Relaxed structures: C2/m Y2Si2O7(110) on Fm-3m CaF2(111)

3 cells of Y2Si2O7(110) on 6 of CaF2(111), with [1-1-2] along [10-1]; the film is strained by −1.3% and −2.3% in the plane and +1.7% along its normal. The learned potential PET-MAD placed the film on the substrate, for up to three pairs of terminations. DFT then relaxed up to 6 Å on each side of the interface, with the rest of the substrate held and the rest of the film rigid, and the same atoms of each slab alone.

The interface (36 Ca, 72 F, 84 O, 24 Si and 24 Y atoms), relaxed in r2SCAN+rVV10:
240
Lattice="-7.6747 0 0 1.9187 -9.9698 0 0 0 53.76" pbc="T T F"
F -5.752 -9.968 7.071
F -1.914 -9.968 7.071
F -3.833 -6.644 7.071
F 0.004 -6.644 7.071
F -5.752 -3.321 7.071
F -1.914 -3.321 7.071
Ca -3.835 -8.864 7.88
Ca 0.002 -8.864 7.88
Ca -5.754 -5.54 7.88
Ca -1.917 -5.54 7.88
Ca -3.835 -2.217 7.88
Ca 0.002 -2.217 7.88
F -5.752 -7.754 8.671
F -1.914 -7.754 8.671
F -3.833 -4.431 8.671
F 0.004 -4.431 8.671
F -5.752 -1.108 8.671
F -1.914 -1.108 8.671
F -3.837 -8.863 10.213
F 0 -8.863 10.213
F -5.756 -5.539 10.213
F -1.918 -5.539 10.213
F -3.837 -2.216 10.213
F 0 -2.216 10.213
Ca -5.76 -7.755 10.997
Ca -1.922 -7.755 10.997
Ca -3.841 -4.432 10.997
Ca -0.004 -4.432 10.997
Ca -5.76 -1.108 10.997
Ca -1.922 -1.108 10.997
F -3.837 -6.648 11.786
F 0 -6.648 11.786
F -5.756 -3.325 11.786
F -1.919 -3.325 11.786
F -3.837 -0.002 11.786
F 0 -0.002 11.786
F -5.756 -7.754 13.357
F -1.919 -7.754 13.357
F -3.837 -4.431 13.357
F 0 -4.431 13.357
F -5.756 -1.108 13.357
F -1.919 -1.108 13.357
Ca -3.837 -6.646 14.14
Ca 0 -6.646 14.14
Ca -5.756 -3.323 14.14
Ca -1.919 -3.323 14.14
Ca -3.837 0 14.14
Ca 0 0 14.14
F -3.837 -8.862 14.923
F 0 -8.862 14.923
F -5.756 -5.539 14.923
F -1.919 -5.539 14.923
F -3.837 -2.216 14.923
F 0 -2.216 14.923
F -3.837 -6.646 16.49
F 0 -6.646 16.49
F -5.756 -3.323 16.49
F -1.919 -3.323 16.49
F -3.837 0 16.49
F 0 0 16.49
Ca -3.837 -8.862 17.273
Ca 0 -8.862 17.273
Ca -5.756 -5.539 17.273
Ca -1.919 -5.539 17.273
Ca -3.837 -2.216 17.273
Ca 0 -2.216 17.273
F -5.756 -7.754 18.056
F -1.919 -7.754 18.056
F -3.837 -4.431 18.056
F 0 -4.431 18.056
F -5.756 -1.108 18.056
F -1.919 -1.108 18.056
F -3.816 -8.888 19.597
F -0.012 -8.874 19.607
F -5.757 -5.511 19.61
F -1.909 -5.54 19.634
F -3.849 -2.204 19.641
F -0.008 -2.214 19.625
Ca -5.762 -7.774 20.367
Ca -1.887 -7.743 20.404
Ca -3.838 -4.428 20.369
Ca -0.014 -4.442 20.434
Ca -5.776 -1.077 20.419
Ca -1.913 -1.122 20.432
F -3.876 -6.747 21.113
F -1.91 -9.94 21.23
F 1.902 -9.932 21.172
F 0.101 -6.66 21.194
F -5.816 -3.279 21.217
F -1.91 -3.326 21.233
F -3.891 -4.608 22.563
F -1.852 -7.465 22.698
F -0.111 -4.548 22.842
F -1.828 -1.066 22.773
F -5.838 -0.914 22.808
F -5.733 -7.816 22.872
Ca -3.853 -6.715 23.426
Ca -5.713 -3.329 23.489
Ca -3.82 -0.162 23.529
Ca 1.833 -9.948 23.617
Ca 0.077 -6.686 23.664
Ca -1.945 -3.449 23.656
F -3.8 -2.331 23.733
F 0.065 -2.201 24.243
F -5.785 -5.424 24.382
F -0.227 -8.85 24.455
F -3.139 -8.533 24.66
F -3.186 -5.136 24.852
O -1.007 -6.478 25.706
O -1.107 -3.817 25.946
O -7.611 -0.001 25.922
O -5.244 -3.08 25.962
O -3.871 -0.698 25.976
O -5.275 -7.336 26.195
Y -1.611 -8.51 26.375
Y -4.723 -5.269 26.435
Y 0.164 -2.105 26.496
Si -1.275 -5.232 26.713
Si -5.808 -8.676 26.905
Si -4.486 -1.893 26.856
O 0.321 -8.584 27.451
O -2.712 -5.431 27.491
O -5.769 -1.477 27.765
O -0.113 -5.284 27.892
O -3.356 -2.464 27.909
O -4.967 -8.916 28.306
O -2.276 -8.424 28.473
O -5.301 -4.96 28.541
O -0.829 -1.791 28.452
Si -2.306 -2 29.11
Si 0.893 -5.199 29.186
Si -3.688 -8.585 29.278
Y -0.178 -8.513 29.643
Y -3.344 -5.141 29.667
Y -6.564 -1.762 29.766
O -2.769 -0.663 29.905
O -3.986 -7.218 30.077
O 0.801 -6.556 30.072
O 0.507 -3.913 30.079
O -2.339 -3.241 30.157
O -3.688 -9.815 30.335
O 1.31 -8.975 31.384
O -1.589 -8.268 31.403
O -1.888 -5.651 31.384
O -4.787 -4.945 31.403
O -5.086 -2.328 31.384
O -0.31 -1.621 31.403
Y -5.367 -7.047 31.833
Y -0.89 -3.724 31.833
Y -4.087 -0.401 31.833
Si -1.961 -6.985 32.303
Si -5.159 -3.662 32.303
Si -0.682 -0.338 32.303
O -3.413 -7.123 33.019
O -6.611 -3.8 33.019
O -2.134 -0.476 33.019
O -0.849 -6.883 33.494
O -4.047 -3.559 33.494
O -7.245 -0.236 33.494
O -2.759 -9.967 33.964
O -5.957 -6.644 33.964
O -1.48 -3.32 33.964
Si 0.266 -6.781 34.682
Si -2.932 -3.457 34.682
Si -6.13 -0.134 34.682
Y -4.003 -6.718 35.15
Y 0.474 -3.395 35.15
Y -2.724 -0.072 35.15
O -4.581 -8.82 35.581
O 0.193 -8.115 35.6
O -0.104 -5.497 35.581
O -3.005 -4.792 35.6
O -3.302 -2.174 35.581
O -6.202 -1.468 35.6
O -2.231 -9.824 36.875
O -2.53 -7.208 36.857
O -5.429 -6.501 36.875
O -5.728 -3.884 36.857
O -0.952 -3.178 36.875
O -1.251 -0.561 36.857
Y -6.008 -8.604 37.305
Y -1.532 -5.28 37.305
Y -4.729 -1.957 37.305
Si -2.603 -8.541 37.775
Si -5.801 -5.218 37.775
Si -1.324 -1.895 37.775
O -4.055 -8.679 38.491
O 0.422 -5.356 38.491
O -2.776 -2.033 38.491
O -1.491 -8.439 38.966
O -4.689 -5.116 38.966
O -0.212 -1.792 38.966
O 1.076 -8.2 39.436
O -2.122 -4.877 39.436
O -5.319 -1.553 39.436
Si -0.376 -8.337 40.154
Si -3.574 -5.014 40.154
Si -6.772 -1.69 40.154
Y -4.645 -8.275 40.623
Y -0.168 -4.951 40.623
Y -3.366 -1.628 40.623
O -0.449 -9.671 41.072
O -0.746 -7.053 41.054
O -3.647 -6.348 41.072
O -3.944 -3.73 41.054
O -6.844 -3.025 41.072
O -7.142 -0.407 41.054
O -3.157 -8.785 42.246
O -6.355 -5.462 42.246
O -1.878 -2.139 42.246
O -5.997 -8.068 42.441
O -1.521 -4.745 42.441
O -4.718 -1.422 42.441
Y -2.166 -6.869 42.765
Y -5.363 -3.546 42.765
Y -0.886 -0.222 42.765
Si -6.376 -6.728 43.26
Si -1.899 -3.405 43.26
Si -5.097 -0.082 43.26
O -0.158 -6.952 43.967
O -3.356 -3.629 43.967
O -6.554 -0.306 43.967
O -2.076 -9.688 44.411
O -5.274 -6.365 44.411
O -0.797 -3.042 44.411
O -2.777 -6.842 44.907
O -5.975 -3.518 44.907
O -1.498 -0.195 44.907
Si -4.241 -6.701 45.666
Si 0.235 -3.378 45.666
Si -2.962 -0.054 45.666
Y -0.909 -6.723 45.986
Y -4.107 -3.4 45.986
Y -7.305 -0.077 45.986
O -4.728 -8.056 46.375
O -0.251 -4.732 46.375
O -3.448 -1.409 46.375
O -0.838 -8.756 46.644
O -4.035 -5.432 46.644
O -7.233 -2.109 46.644

The strained slab of C2/m Y2Si2O7(110) alone (84 O, 24 Si and 24 Y atoms), relaxed in r2SCAN+rVV10:
132
Lattice="-7.6747 0 0 1.9187 -9.9698 0 0 0 34.56" pbc="T T F"
O 1.687 -9.898 6.886
O -1.511 -6.574 6.887
O -4.712 -3.25 6.886
O -5.277 -7.284 7.148
O -3.996 -0.638 7.148
O -0.796 -3.962 7.152
Y -1.423 -8.613 7.508
Y -4.623 -5.289 7.507
Y -0.142 -1.967 7.508
Si -5.776 -8.63 7.861
Si -1.3 -5.307 7.863
Si -4.497 -1.983 7.861
O 0.43 -8.465 8.603
O -2.77 -5.14 8.602
O -5.964 -1.816 8.604
O -4.761 -8.969 9.126
O -0.288 -5.649 9.131
O -3.481 -2.324 9.125
O -2.184 -8.374 9.529
O -5.384 -5.052 9.529
O -0.904 -1.728 9.529
Si -3.636 -8.591 10.251
Si 0.84 -5.269 10.252
Si -2.356 -1.945 10.251
Y -0.174 -8.443 10.745
Y -3.372 -5.12 10.744
Y -6.57 -1.796 10.745
O -4.01 -7.245 11.064
O 0.467 -3.922 11.065
O -2.731 -0.599 11.064
O -3.649 -9.857 11.27
O 0.828 -6.534 11.271
O -2.37 -3.211 11.269
O 1.311 -8.973 12.436
O -1.887 -5.65 12.436
O -5.085 -2.327 12.436
O -1.589 -8.266 12.455
O -4.786 -4.943 12.455
O -0.309 -1.62 12.455
Y -5.366 -7.046 12.884
Y -0.889 -3.723 12.884
Y -4.087 -0.399 12.884
Si -1.96 -6.984 13.354
Si -5.158 -3.66 13.354
Si -0.681 -0.337 13.354
O -3.413 -7.121 14.07
O -6.611 -3.798 14.07
O -2.134 -0.475 14.07
O -0.849 -6.881 14.546
O -4.047 -3.558 14.546
O -7.244 -0.235 14.546
O -2.758 -9.965 15.016
O -5.956 -6.642 15.016
O -1.479 -3.319 15.016
Si 0.266 -6.779 15.734
Si -2.932 -3.456 15.734
Si -6.129 -0.133 15.734
Y -4.003 -6.717 16.202
Y 0.474 -3.394 16.202
Y -2.723 -0.07 16.202
O -4.581 -8.819 16.633
O -0.104 -5.496 16.633
O -3.301 -2.172 16.633
O 0.194 -8.114 16.652
O -3.004 -4.79 16.652
O -6.202 -1.467 16.652
O -2.231 -9.823 17.927
O -2.529 -7.206 17.908
O -5.428 -6.499 17.927
O -5.727 -3.883 17.908
O -0.951 -3.176 17.927
O -1.25 -0.56 17.908
Y -6.008 -8.602 18.356
Y -1.531 -5.279 18.356
Y -4.729 -1.956 18.356
Si -2.602 -8.54 18.827
Si -5.8 -5.216 18.827
Si -1.323 -1.893 18.827
O -4.055 -8.678 19.542
O 0.422 -5.354 19.542
O -2.776 -2.031 19.542
O -1.491 -8.437 20.018
O -4.689 -5.114 20.018
O -0.212 -1.791 20.018
O 1.077 -8.198 20.488
O -2.121 -4.875 20.488
O -5.319 -1.552 20.488
Si -0.376 -8.335 21.206
Si -3.574 -5.012 21.206
Si -6.771 -1.689 21.206
Y -4.645 -8.273 21.674
Y -0.168 -4.95 21.674
Y -3.365 -1.627 21.674
O -0.448 -9.67 22.124
O -0.746 -7.052 22.105
O -3.646 -6.346 22.124
O -3.943 -3.729 22.105
O -6.844 -3.023 22.124
O -7.141 -0.405 22.105
O -3.157 -8.784 23.297
O -6.355 -5.461 23.297
O -1.878 -2.138 23.297
O -5.997 -8.067 23.493
O -1.52 -4.744 23.493
O -4.718 -1.421 23.493
Y -2.165 -6.868 23.817
Y -5.363 -3.544 23.817
Y -0.886 -0.221 23.817
Si -6.375 -6.727 24.312
Si -1.898 -3.403 24.312
Si -5.096 -0.08 24.312
O -0.157 -6.951 25.019
O -3.355 -3.628 25.019
O -6.553 -0.304 25.019
O -2.076 -9.687 25.462
O -5.273 -6.364 25.462
O -0.796 -3.041 25.462
O -2.777 -6.84 25.958
O -5.974 -3.517 25.958
O -1.498 -0.194 25.958
Si -4.241 -6.7 26.717
Si 0.236 -3.376 26.717
Si -2.962 -0.053 26.717
Y -0.909 -6.722 27.038
Y -4.107 -3.399 27.038
Y -7.304 -0.075 27.038
O -4.727 -8.054 27.427
O -0.25 -4.731 27.427
O -3.448 -1.408 27.427
O -0.837 -8.754 27.696
O -4.035 -5.431 27.696
O -7.233 -2.108 27.696
